Relaxed structures: amorphous SiO2/HfO2 with an oxide layer of 75% Ti and 25% U

Each slab has the added oxide between SiO2 below and HfO2 above. Learned potentials melted, quenched and relaxed it. DFT then relaxed only its middle, for up to 12 steps.

A slab (Hf24O114Si24Ti6U2), relaxed in r2SCAN:
170
Lattice="10.5 0 0 0 10.5 0 0 0 29" pbc="T T F"
O 8.751 1.072 5.041
O 0.899 1.515 5.158
O 9.747 3.645 5.249
O 7.981 8.925 5.319
O 6.188 0.344 5.519
O 9.071 6.394 5.525
O 3.649 1.097 5.573
Si 9.928 2.061 5.629
Si 7.746 10.481 5.758
O 7.373 4.471 5.898
Si 8.949 4.845 6.03
Si 2.13 1.106 6.157
Si 8.864 7.868 6.2
O 10.311 8.581 6.279
Si 5.07 1.144 6.371
O 5.533 2.681 6.538
O 1.906 10.106 6.733
Si 6.373 3.944 7.048
O 9.815 1.931 7.258
O 2.064 2.247 7.29
O 8.029 0.079 7.364
O 5.334 5.141 7.389
Si 0.784 9.171 7.416
O 9.45 4.824 7.587
O 8.181 7.773 7.685
O 4.922 0.519 7.872
O 1.421 7.861 8.102
Si 9.256 0.728 8.197
O 7.304 3.575 8.342
O 10.433 10.126 8.429
O 3.167 4.187 8.538
Si 4.35 5.271 8.658
O 3.718 6.763 8.737
Si 2.384 2.801 8.753
Si 8.35 4.771 8.837
O 6.094 8.639 8.961
Si 7.442 7.697 9.085
O 7.424 6.069 9.218
Si 2.172 7.044 9.25
Si 5.45 10.139 9.187
O 0.921 3.179 9.309
O 1.209 5.785 9.59
O 8.885 1.268 9.662
O 3.022 1.762 9.791
O 6.503 0.498 10.071
Si 0.436 4.466 10.125
O 9.312 4.532 10.094
O 5.139 5.098 10.064
O 4.178 10.01 10.189
O 8.337 8.286 10.29
O 2.226 7.949 10.556
Si 7.834 0.94 10.846
Si 3.225 0.608 10.901
O 1.886 10.356 11.419
O 0.815 4.183 11.648
Si 4.989 5.216 11.677
Si 1.574 8.799 11.738
O 10.492 8.562 11.806
Si 8.891 8.677 11.763
O 8.494 10.289 11.882
O 7.69 2.013 12.02
O 4.097 3.895 12.007
O 3.997 6.47 12.064
O 3.824 1.308 12.238
O 6.355 5.359 12.501
O 8.197 7.872 12.942
Si 3.649 2.72 12.992
O 2.304 8.232 13.092
O 9.373 5.287 13.324
Si 2.973 6.765 13.274
Ti 0.469 3.977 13.379
Ti 8.617 1.274 13.534
O 9.808 2.614 13.593
O 1.865 5.614 13.575
O 2.209 3.041 13.686
U 7.809 6.046 14.054
O 9.889 0.047 14.275
O 4.616 2.858 14.293
O 3.765 6.464 14.706
O 7.24 1.14 14.779
O 6.583 6.92 15.04
O 7.391 4.114 15.084
O 0.596 4.396 15.287
U 2.949 4.699 15.438
Ti 5.943 3.211 15.507
O 4.765 10.083 16.04
Ti 10.304 10.475 15.998
O 1.87 10.227 16.084
O 4.832 4.522 16.226
O 9.199 6.487 16.154
Hf 6.69 0.111 16.413
O 8.668 9.456 16.38
O 9.537 1.475 16.573
O 2.446 3.25 16.614
Ti 0.03 5.337 16.697
O 1.758 6.127 16.722
Si 3.315 10.061 16.774
O 5.723 1.945 16.87
Hf 8.786 7.907 17.682
O 3.482 8.718 17.818
O 0.264 8.871 17.925
O 6.755 8.946 17.866
O 3.344 0.683 18.024
O 10.496 3.833 17.961
O 7.385 0.9 18.251
O 7.313 3.487 18.297
O 7.225 6.485 18.32
O 3.781 6.238 18.389
O 10.461 6.437 18.4
Hf 1.865 7.409 18.45
Hf 9.046 2.249 18.487
Hf 2.05 2.352 18.489
O 0.385 1.155 18.623
O 3.993 3.132 18.648
Hf 5.436 7.46 18.578
Ti 5.735 2.468 18.78
O 8.827 8.936 19.579
Hf 0.101 10.018 19.729
O 1.917 3.846 19.816
Hf 3.814 4.815 19.839
Hf 0.112 4.975 19.847
Hf 7.382 4.995 19.787
Hf 3.578 10.143 19.819
Hf 7.161 10.086 19.775
O 1.919 8.998 19.916
O 5.324 8.976 19.941
O 9.066 3.671 20.047
O 5.498 1.065 20.102
O 5.677 3.826 20.131
O 8.926 0.932 20.22
O 1.932 6.322 20.192
O 2.261 1.146 20.287
O 5.519 6.3 20.257
O 8.973 6.193 20.372
O 0.252 5.128 21.914
O 3.744 5.12 21.911
O 7.245 5.122 21.909
O 0.244 10.377 21.909
O 3.745 10.372 21.906
O 7.249 10.371 21.907
O 0.247 2.405 22.1
O 3.746 2.398 22.103
O 7.248 2.398 22.102
O 3.747 7.647 22.105
O 7.248 7.648 22.103
O 0.248 7.653 22.102
Hf 1.995 1.287 22.389
Hf 5.496 1.285 22.39
Hf 8.999 1.285 22.392
Hf 1.997 6.535 22.397
Hf 5.497 6.534 22.394
Hf 8.999 6.536 22.393
Hf 0.248 3.871 23.494
Hf 3.746 3.869 23.494
Hf 7.248 3.869 23.492
Hf 0.248 9.123 23.493
Hf 3.748 9.121 23.491
Hf 7.249 9.12 23.492
O 1.995 2.721 23.918
O 5.497 2.721 23.917
O 8.999 2.722 23.92
O 1.997 5.164 23.873
O 5.495 5.162 23.867
O 8.994 5.163 23.864
O 1.997 7.975 23.921
O 5.498 7.972 23.917
O 8.999 7.972 23.92
O 1.996 10.415 23.861
O 5.497 10.413 23.863
O 8.995 10.414 23.867

A slab (Hf24O114Si24Ti6U2), relaxed in r2SCAN:
170
Lattice="10.5 0 0 0 10.5 0 0 0 30" pbc="T T F"
O 8.5 3.417 5.182
O 6.526 1.433 5.701
Si 7.221 2.867 6.102
O 3.839 0.305 6.27
O 5.876 3.805 6.315
Si 9.366 3.855 6.572
Si 5.399 0.698 6.667
O 9.153 5.465 6.724
O 0.466 3.497 6.792
O 6.089 9.77 6.935
O 1.533 9.385 7.121
Si 2.679 0.043 7.418
O 3.312 3.668 7.415
O 8.234 2.994 7.454
O 7.688 7.738 7.512
O 1.906 1.447 7.65
Si 4.943 3.433 7.625
Si 1.785 3.06 7.717
Si 8.811 6.591 7.845
O 5.182 1.82 7.857
O 10.291 7.312 8.037
Si 6.584 8.789 8.102
Si 1.046 8.331 8.3
O 2.461 7.602 8.743
O 5.242 8.067 8.725
O 5.672 4.279 8.805
O 3.459 9.999 8.764
O 8.081 5.749 9.042
O 1.367 3.552 9.213
O 7.314 9.8 9.151
Si 3.756 8.474 9.296
O 0.505 9.265 9.514
Si 6.722 5.097 9.812
O 3.318 5.156 10.059
O 3.755 2.481 10.192
Si 2.631 3.702 10.316
O 6.419 1.422 10.444
Si 7.403 0.099 10.549
O 5.686 6.102 10.625
O 9.012 0.31 10.708
O 3.76 7.828 10.778
Si 10.426 9.993 10.811
Si 4.106 6.245 10.981
Si 4.909 1.673 11.068
O 7.324 4.282 11.093
O 1.027 0.522 11.446
O 4.451 0.155 11.517
O 10.307 8.723 11.794
O 6.854 9.72 11.816
O 2.16 3.751 11.873
O 5.06 2.53 12.444
O 3.471 5.944 12.492
Si 5.423 9.841 12.593
Si 7.509 4.448 12.71
Si 1.084 0.954 13.02
O 4.811 8.428 13.04
Si 2.624 4.664 13.137
O 8.638 5.585 13.082
O 0.037 2.145 13.25
O 8.063 3.046 13.297
Si 0.287 8.635 13.325
O 2.601 1.351 13.451
O 1.622 7.767 13.526
O 6.202 4.952 13.551
O 5.514 0.247 13.949
O 0.565 10.151 13.878
O 1.326 4.935 14.033
O 9.401 8.171 14.024
Ti 3.433 7.767 14.052
Si 9.271 2.474 14.214
O 3.67 4.024 14.221
U 4.375 1.957 14.372
Ti 8.765 6.61 14.559
O 8.745 1.15 14.977
O 4.097 6.425 15.069
O 9.814 3.645 15.225
Ti 5.294 5.016 15.157
O 3.327 9.025 15.324
O 5.63 3.079 15.386
Si 0.529 4.708 15.439
O 7.177 6.771 15.4
O 10.234 6.127 15.666
O 0.743 1.187 16.009
Ti 9.775 0.118 16.118
O 3.307 1.699 16.105
O 9.931 8.735 16.47
O 1.451 4.454 16.727
Si 2.017 1.262 16.989
O 5.618 5.336 17.049
Ti 3.227 8.51 17.077
O 1.834 7.396 17.152
Hf 6.71 7.044 17.349
O 5.056 8.165 17.418
Ti 10.447 7.335 17.452
O 2.181 10.175 17.499
O 9.197 0.394 17.735
O 8.731 6.441 17.719
O 4.816 0.354 17.819
O 1.736 2.168 18.263
Hf 1.733 4.227 18.691
O 3.799 3.342 19.006
O 7.18 8.648 19.028
O 10.181 3.526 19.062
O 0.299 5.939 19.061
O 10.435 8.544 19.089
O 7.033 3.654 19.162
O 3.245 5.715 19.219
O 6.811 6.112 19.174
O 3.321 8.557 19.197
O 7.004 0.713 19.256
Hf 8.719 4.958 19.266
Hf 5.147 4.853 19.364
U 5.212 10.043 19.362
Hf 1.648 9.877 19.485
Hf 8.76 10.183 19.578
O 0.193 0.564 20.023
O 3.113 0.52 20.099
Hf 3.591 2.339 20.709
Hf 6.974 2.298 20.662
Hf 10.3 2.406 20.727
Hf 3.264 7.133 20.735
Hf 7.02 7.458 20.733
O 8.74 6.293 20.798
Hf 0.06 7.249 20.768
O 5.292 1.183 20.913
O 1.711 3.277 20.946
O 5.151 6.388 20.879
O 8.628 1.179 20.997
O 5.218 3.709 21.147
O 5.406 8.975 21.068
O 8.704 3.701 21.177
O 1.652 8.749 21.172
O 8.69 8.835 21.186
O 1.642 6.189 21.293
O 3.458 2.484 22.838
O 6.954 2.488 22.84
O 10.46 2.492 22.836
O 3.459 7.736 22.829
O 6.959 7.74 22.833
O 10.458 7.742 22.837
O 3.458 5.01 23.025
O 6.96 5.015 23.028
O 10.457 5.019 23.034
O 3.46 10.263 23.031
O 6.961 10.267 23.026
O 10.46 10.268 23.023
Hf 1.706 3.9 23.32
Hf 5.208 3.895 23.319
Hf 8.709 3.902 23.321
Hf 5.21 9.149 23.315
Hf 1.709 9.15 23.315
Hf 8.71 9.151 23.316
Hf 3.459 1.233 24.422
Hf 6.96 1.233 24.421
Hf 10.46 1.235 24.418
Hf 3.46 6.484 24.413
Hf 6.96 6.486 24.416
Hf 10.46 6.489 24.422
O 1.708 0.085 24.844
O 5.212 0.086 24.843
O 8.71 0.085 24.844
O 1.705 2.527 24.794
O 5.205 2.528 24.798
O 8.711 2.527 24.791
O 1.711 5.338 24.845
O 5.209 5.337 24.839
O 1.711 7.779 24.788
O 5.208 7.778 24.787
O 8.709 7.78 24.789
O 8.707 5.339 24.85

A slab (Hf24O114Si24Ti6U2), relaxed in r2SCAN:
170
Lattice="10.5 0 0 0 10.5 0 0 0 29" pbc="T T F"
O 1.021 2.878 5.12
O 8.848 3.365 5.1
O 8.934 8.699 5.247
O 9.662 0.844 5.251
O 3.728 3.622 5.286
O 1.872 5.429 5.307
O 8.555 5.945 5.33
O 5.6 1.878 5.588
Si 10.038 2.383 5.64
O 6.349 4.383 5.582
Si 2.183 3.877 5.715
Si 7.954 4.515 5.846
O 3.03 7.819 5.934
Si 5.149 3.364 6.034
Si 9.135 7.288 6.049
Si 8.817 10.15 5.982
O 4.617 9.996 6.103
O 7.244 10.468 6.099
O 0.26 7.228 6.227
Si 1.817 6.752 6.262
Si 5.798 0.552 6.479
Si 4.233 8.568 6.769
O 5.679 7.827 6.964
O 10.024 2.492 7.268
O 2.139 3.711 7.336
O 8.223 7.359 7.408
O 8.171 4.303 7.462
O 9.385 9.998 7.484
O 4.959 3.397 7.661
O 2.187 6.271 7.774
O 5.723 0.973 8.061
Si 6.803 7.678 8.133
Si 9.48 3.697 8.21
O 0.044 4.913 8.312
O 3.749 8.803 8.283
O 1.15 9.013 8.281
Si 1.66 4.864 8.369
Si 5.316 2.338 8.838
Si 10.202 9.527 8.765
O 6.301 6.485 9.13
O 7.04 8.949 9.162
Si 2.454 8.815 9.259
O 10.329 0.308 9.743
O 6.549 2.913 9.733
O 9.31 3.14 9.695
O 9.49 8.364 9.677
O 2.193 4.575 9.838
O 4.083 2.092 9.865
O 2.403 7.442 10.136
Si 8.072 8.702 10.427
O 2.457 9.925 10.423
Si 6.167 6.519 10.753
Si 9.948 0.219 11.31
Si 9.572 3.175 11.282
Si 6.583 3.459 11.268
O 6.25 5.03 11.326
O 4.745 7.073 11.28
O 7.392 7.49 11.277
Si 1.894 4.447 11.422
O 8.482 9.96 11.397
Si 3.939 2.135 11.498
Si 3.154 7.153 11.534
O 0.286 4.203 11.653
O 9.981 1.727 11.86
O 2.777 3.196 11.914
O 8.081 3.368 11.911
O 5.433 2.587 12.031
O 2.445 5.815 12.128
Si 2.337 10.019 12.103
O 3.486 0.739 12.15
O 0.611 9.963 12.165
O 2.961 8.463 12.536
O 2.187 10.222 13.88
O 4.486 3.918 14.185
O 9.001 0.584 14.362
O 7.22 3.695 14.486
O 9.962 3.489 14.689
Ti 3.391 9.091 14.734
Ti 8.45 2.316 14.821
O 0.222 8.062 14.772
O 4.363 7.503 14.9
U 0.212 10.022 15.03
O 4.823 10.062 15.251
U 5.516 3.754 15.63
O 0.707 1.109 15.677
O 6.502 1.7 15.662
O 6.412 5.797 16.064
O 0.961 5.599 16.223
O 9.054 5.742 16.164
O 2.368 9.135 16.207
Ti 10.167 4.112 16.33
O 3.94 5.358 16.446
Ti 4.957 6.886 16.435
Ti 10.212 7.199 16.445
Ti 5.238 0.729 16.524
O 4.086 2.176 16.608
O 8.867 2.453 16.569
O 9.414 8.986 16.627
O 1.139 3.58 17.675
O 6.456 3.736 17.652
Hf 2.317 5.49 17.729
Hf 7.597 5.681 17.744
O 1.101 7.49 17.84
O 6.431 7.621 17.772
O 6.63 0.337 17.914
O 3.816 7.347 18.047
O 4.049 0.175 18.121
O 1.498 0.362 18.157
O 9.05 4.143 18.228
O 9.008 7.185 18.237
O 9.086 0.422 18.394
Hf 2.696 2.069 18.382
Hf 7.971 2.158 18.413
Hf 2.551 9.1 18.36
Hf 8.022 9.136 18.371
O 3.533 3.954 18.524
O 1.279 5.574 19.52
O 6.463 5.612 19.453
Hf 5.369 0.325 19.702
Hf 0.14 0.388 19.687
O 6.413 2.179 19.745
Hf 0.029 3.93 19.68
Hf 5.181 3.97 19.669
Hf 0.001 7.266 19.707
Hf 5.249 7.375 19.662
O 1.219 2.191 19.858
O 1.211 9.046 19.875
O 6.523 9.109 19.854
O 3.928 1.977 20.07
O 9.184 2.241 20.091
O 9.207 9.036 20.064
O 3.943 9.072 20.083
O 4.109 5.714 20.239
O 9.358 5.623 20.264
O 5.146 0.378 21.808
O 10.393 0.375 21.789
O 5.144 3.876 21.808
O 10.393 3.87 21.793
O 5.146 7.372 21.807
O 10.393 7.375 21.791
O 2.617 0.374 21.996
O 7.864 0.371 21.992
O 2.619 3.87 21.998
O 7.864 3.872 21.986
O 2.62 7.375 21.997
O 7.865 7.371 21.983
Hf 3.735 2.122 22.294
Hf 8.982 2.122 22.271
Hf 3.736 5.623 22.291
Hf 8.984 5.621 22.271
Hf 3.734 9.124 22.29
Hf 8.982 9.121 22.27
Hf 1.141 0.371 23.379
Hf 6.4 0.37 23.39
Hf 1.145 3.869 23.381
Hf 6.401 3.871 23.387
Hf 1.145 7.372 23.378
Hf 6.402 7.369 23.386
O 10.351 2.121 23.746
O 10.352 5.622 23.745
O 10.349 9.127 23.744
O 2.293 2.119 23.815
O 5.106 2.126 23.767
O 7.549 2.122 23.804
O 2.291 5.622 23.808
O 5.105 5.623 23.767
O 7.55 5.621 23.802
O 2.29 9.122 23.811
O 5.105 9.124 23.762
O 7.548 9.116 23.804

A slab (Hf24O114Si24Ti6U2), relaxed in r2SCAN:
170
Lattice="10.5 0 0 0 10.5 0 0 0 30" pbc="T T F"
O 0.058 4.29 5.491
O 0.013 8.662 5.483
O 9.067 2.102 5.599
O 8.322 10.027 5.562
O 1.52 6.485 5.734
O 8.272 7.332 5.757
O 2.578 8.879 5.823
O 6.614 1.457 5.88
O 2.605 4.09 5.856
O 8.034 4.657 5.953
Si 9.034 8.709 6.132
Si 8.101 0.973 6.236
Si 9.26 3.594 6.16
Si 1.323 4.971 6.231
Si 1.286 8.006 6.211
O 4.821 10.1 6.246
O 4.25 2.17 6.34
O 4.728 7.453 6.377
Si 5.319 1.043 6.736
O 4.949 4.838 6.678
Si 3.943 8.838 6.673
Si 3.852 3.66 6.768
Si 8.076 6.075 6.76
Si 5.199 6.271 7.383
O 6.773 6.34 7.644
O 9.481 3.463 7.777
O 9.29 6.03 7.842
O 1.049 8.034 7.824
O 9.126 8.83 7.757
O 8.233 0.871 7.858
O 1.112 4.947 7.859
O 5.707 0.946 8.326
O 3.523 3.583 8.328
O 3.565 8.89 8.252
Si 10.117 4.784 8.481
O 4.507 6.543 8.83
Si 10.39 8.672 8.759
Si 7.152 0.854 9.077
O 1.491 1.993 9.105
O 0.297 10.169 9.208
Si 3.733 7.811 9.437
Si 2.637 3.091 9.585
O 7.467 2.333 9.831
Si 0.6 0.994 10.028
O 9.604 4.378 9.966
O 2.408 7.172 10.067
O 9.985 7.834 10.056
O 2.038 4.434 10.243
O 7.428 10.218 10.191
Si 8.782 3.033 10.52
O 9.833 1.802 10.584
O 4.562 8.573 10.577
O 3.397 2.318 10.821
Si 2.064 5.868 10.987
O 1.466 0.57 11.354
O 0.598 6.143 11.487
Si 10.116 7.469 11.659
Si 7.617 9.81 11.761
Si 2.642 1.532 12.029
O 8.397 3.626 11.991
O 8.418 8.382 11.956
Si 4.941 8.431 12.131
O 3.047 5.811 12.242
O 5.725 7.016 12.435
O 6.111 9.543 12.369
O 9.098 6.252 12.49
O 0.586 8.511 12.499
O 8.321 0.348 12.787
O 3.387 0.383 12.831
O 5.067 4.343 12.939
O 1.882 2.538 13.033
Si 9.039 4.655 13.06
O 3.626 8.38 13.072
Ti 2.104 9.467 13.15
Hf 7.436 7.098 13.438
O 10.344 4.001 13.7
U 4.19 5.499 13.947
O 7.933 5.126 14.168
Si 1.154 3.233 14.293
Ti 7.799 0.079 14.573
O 7.519 8.725 14.646
O 6.25 0.984 14.775
O 2.207 4.388 14.765
O 1.715 9.949 14.798
O 6.18 6.625 14.999
O 3.282 6.553 15.218
O 0.736 2.205 15.515
O 5.294 4.129 15.489
O 0.281 7.039 15.697
O 5.151 9.212 15.917
O 8.633 0.208 16.145
Ti 5.083 0.54 16.07
O 3.519 1.451 16.124
O 8.231 3.06 16.107
Ti 1.619 5.701 16.136
U 6.923 4.61 16.309
Ti 6.424 7.984 16.328
O 0.193 4.671 16.484
Hf 1.813 0.48 16.559
O 8.327 8.189 17.027
Hf 9.958 2.975 17.203
Ti 10.2 7.772 17.193
O 5.856 6.46 17.308
O 0.864 9.227 17.366
O 6.113 0.802 17.594
O 2.457 4.418 17.568
O 8.203 5.161 17.63
O 1.865 6.839 17.722
O 5.915 3.534 17.945
O 0.727 1.511 18.015
Hf 7.92 10.048 18.002
O 3.219 10.182 18.023
O 6.201 8.84 18.288
O 8.644 1.67 18.495
Hf 3.924 3.603 18.64
O 10.157 6.728 18.818
Hf 2.136 8.575 18.943
O 10.239 4.038 19.037
O 9.45 9.699 19.11
Hf 6.787 2.195 19.172
Hf 1.379 5.31 19.154
Hf 5.482 6.936 19.198
O 4.4 5.32 19.314
Hf 4.846 10.23 19.404
O 4.7 1.874 19.546
O 4.045 8.301 19.539
Hf 8.783 5.566 19.708
Hf 10.323 0.81 19.764
O 7.252 6.713 19.877
O 6.81 0.266 19.986
O 2.483 3.786 20.103
O 7.582 3.799 20.203
O 1.474 10.087 20.163
O 1.969 6.952 20.303
O 8.958 1.291 21.26
O 0.945 1.766 21.437
O 4.133 10.059 21.366
O 0.66 5.065 21.557
O 8.91 6.133 21.689
O 9.082 8.964 21.744
O 5.493 5.347 21.805
O 6.397 8.721 21.886
Hf 2.286 0.171 22.086
Hf 2.001 3.516 22.051
Hf 6.985 3.829 22.072
Hf 7.427 0.067 22.154
O 6.29 1.907 22.226
Hf 1.892 6.777 22.308
O 1.434 8.746 22.422
O 3.313 2.067 22.578
Hf 7.564 7.25 22.833
Hf 9.984 1.752 22.996
O 8.618 3.247 23.118
O 2.929 4.972 23.057
Hf 9.773 5.06 23.213
Hf 4.772 8.887 23.289
O 7.495 5.323 23.52
O 3.476 7.3 23.515
Hf 10.157 9.03 23.455
O 0.805 0.302 23.607
O 0.581 3.44 23.639
Hf 4.783 5.56 23.62
O 8.807 0.208 23.662
Hf 4.899 1.657 23.659
O 0.356 6.72 23.699
O 3.577 10.449 23.819
O 6.091 10.468 23.779
O 5.23 3.607 24.134
O 5.861 7.273 24.053
O 8.623 8.008 24.226

A slab (Hf24O114Si24Ti6U2), relaxed in r2SCAN:
170
Lattice="10.5 0 0 0 10.5 0 0 0 29" pbc="T T F"
O 4.976 3.59 5.224
O 7.311 4.863 5.276
O 5.118 6.359 5.284
O 6.064 8.851 5.336
O 5.819 0.955 5.425
O 8.697 2.614 5.53
O 8.28 0.032 5.557
O 0.345 1.408 5.603
O 3.318 1.573 5.702
Si 5.746 4.946 5.74
O 3.46 8.271 5.939
Si 4.845 2.131 5.976
O 9.864 5.05 6.033
Si 5.002 7.804 6.014
Si 6.719 10.214 5.961
Si 9.296 1.217 6.106
Si 8.514 4.124 6.088
Si 1.825 1.175 6.28
O 1.703 10.051 6.286
O 1.164 7.209 6.491
Si 2.095 8.552 6.766
Si 0.31 5.913 7.065
O 5.679 4.941 7.373
O 5.481 2.404 7.486
O 1.847 2.175 7.568
O 7.958 3.794 7.584
O 5.318 7.782 7.614
O 6.62 9.999 7.598
O 9.252 0.925 7.736
O 1.253 4.799 7.798
Si 6.4 3.652 8.057
O 9.771 6.56 8.091
O 2.117 8.838 8.365
Si 1.799 3.466 8.547
Si 5.643 9.071 8.547
O 8.858 8.914 8.765
O 4.357 10.012 8.865
Si 9.244 10.462 9.027
Si 9.39 7.486 9.318
O 0.297 0.062 9.418
O 3.165 3.712 9.421
Si 2.868 9.741 9.51
O 0.764 2.845 9.667
O 6.515 3.714 9.655
O 2.482 0.787 9.939
O 6.163 8.541 9.952
O 8.21 6.736 10.107
Si 0.978 1.316 10.193
O 0.149 7.665 10.326
O 8.568 0.48 10.434
O 2.643 8.876 10.837
Si 3.677 3.403 10.947
O 4.389 1.945 11.159
Si 6.379 4.037 11.237
O 4.812 4.479 11.4
Si 5.953 8.83 11.533
O 0.283 1.319 11.675
Si 7.974 6.635 11.705
O 6.176 10.442 11.67
Si 9.427 0.407 11.851
O 7.307 5.174 11.902
Si 0.021 7.912 11.924
O 6.678 2.636 12.022
O 2.445 3.51 12.02
Si 5.622 1.4 12.077
O 7.065 7.872 12.213
O 4.565 8.417 12.192
O 9.916 9.391 12.172
O 9.42 6.82 12.436
Si 2.96 8.748 12.476
O 1.458 7.774 12.716
O 2.667 10.328 12.936
O 8.586 0.92 13.123
O 0.197 4.574 13.454
O 5.105 1.153 13.606
U 1.71 3.77 13.973
Ti 3.431 0.833 14.198
O 3.234 8.269 14.158
O 3.371 2.829 14.585
O 2.791 5.54 14.609
O 8.076 8.911 14.708
Ti 8.143 0.179 14.752
Ti 1.957 7.304 14.859
O 1.356 1.357 15.078
O 10.469 6.904 15.062
O 8.272 4.72 15.374
O 1.131 9.013 15.765
O 9.586 0.084 15.866
O 6.857 0.797 15.895
O 0.789 4.073 15.939
Ti 9.855 5.31 15.919
O 3.6 0.55 15.959
Hf 9.42 8.493 16.105
O 5.375 3.95 16.186
O 5.646 6.717 16.204
Ti 4.19 5.762 16.341
Ti 4.018 2.648 16.51
O 2.562 7.003 16.642
U 1.305 0.306 16.752
Hf 7.293 3.937 16.935
O 3.091 4.081 17.167
O 9.705 6.762 17.369
O 7.772 8.851 17.508
O 9.485 4.353 17.586
Hf 6.471 0.298 17.754
O 2.462 1.874 17.795
O 5.042 1.852 17.842
O 10.479 1.791 17.895
O 10.344 9.19 17.92
O 7.651 2.32 18.032
Hf 1.019 3.59 18.036
O 5.249 9.142 17.966
O 4.494 5.96 18.162
Hf 6.257 7.265 18.212
Hf 1.234 7.602 18.194
O 2.316 9.549 18.206
O 7.253 5.36 18.276
O 1.264 5.555 18.581
Hf 9.153 5.73 19.219
O 7.689 0.221 19.38
Hf 9.096 1.863 19.414
Hf 8.924 9.074 19.41
Hf 3.805 2.222 19.499
Hf 3.888 9.028 19.461
Hf 3.2 5.388 19.583
O 7.83 7.335 19.573
O 2.595 7.399 19.641
O 2.247 3.548 19.721
O 9.978 3.761 19.876
O 4.796 3.861 19.927
O 10.328 7.393 19.871
O 10.163 0.265 20.012
O 4.649 0.373 19.952
O 5.163 7.503 19.962
O 3.751 2.082 21.581
O 9.002 2.078 21.581
O 3.754 5.574 21.576
O 9.001 5.58 21.576
O 3.751 9.091 21.573
O 9 9.09 21.572
O 1.027 2.08 21.78
O 6.277 2.076 21.77
O 1.024 5.577 21.773
O 6.275 5.573 21.777
O 1.024 9.081 21.77
O 6.274 9.076 21.773
Hf 5.158 0.327 22.062
Hf 10.408 0.33 22.065
Hf 5.158 3.823 22.067
Hf 10.41 3.826 22.068
Hf 5.164 7.325 22.063
Hf 10.411 7.33 22.06
Hf 2.495 2.078 23.167
Hf 7.742 2.074 23.163
Hf 2.496 5.577 23.159
Hf 7.746 5.574 23.162
Hf 2.495 9.081 23.157
Hf 7.746 9.078 23.159
O 3.784 0.33 23.535
O 9.033 0.326 23.537
O 3.786 3.828 23.54
O 9.034 3.829 23.536
O 3.788 7.33 23.529
O 9.038 7.331 23.529
O 1.342 0.327 23.591
O 6.591 0.327 23.588
O 1.346 3.831 23.594
O 6.594 3.822 23.592
O 1.349 7.329 23.582
O 6.599 7.325 23.588
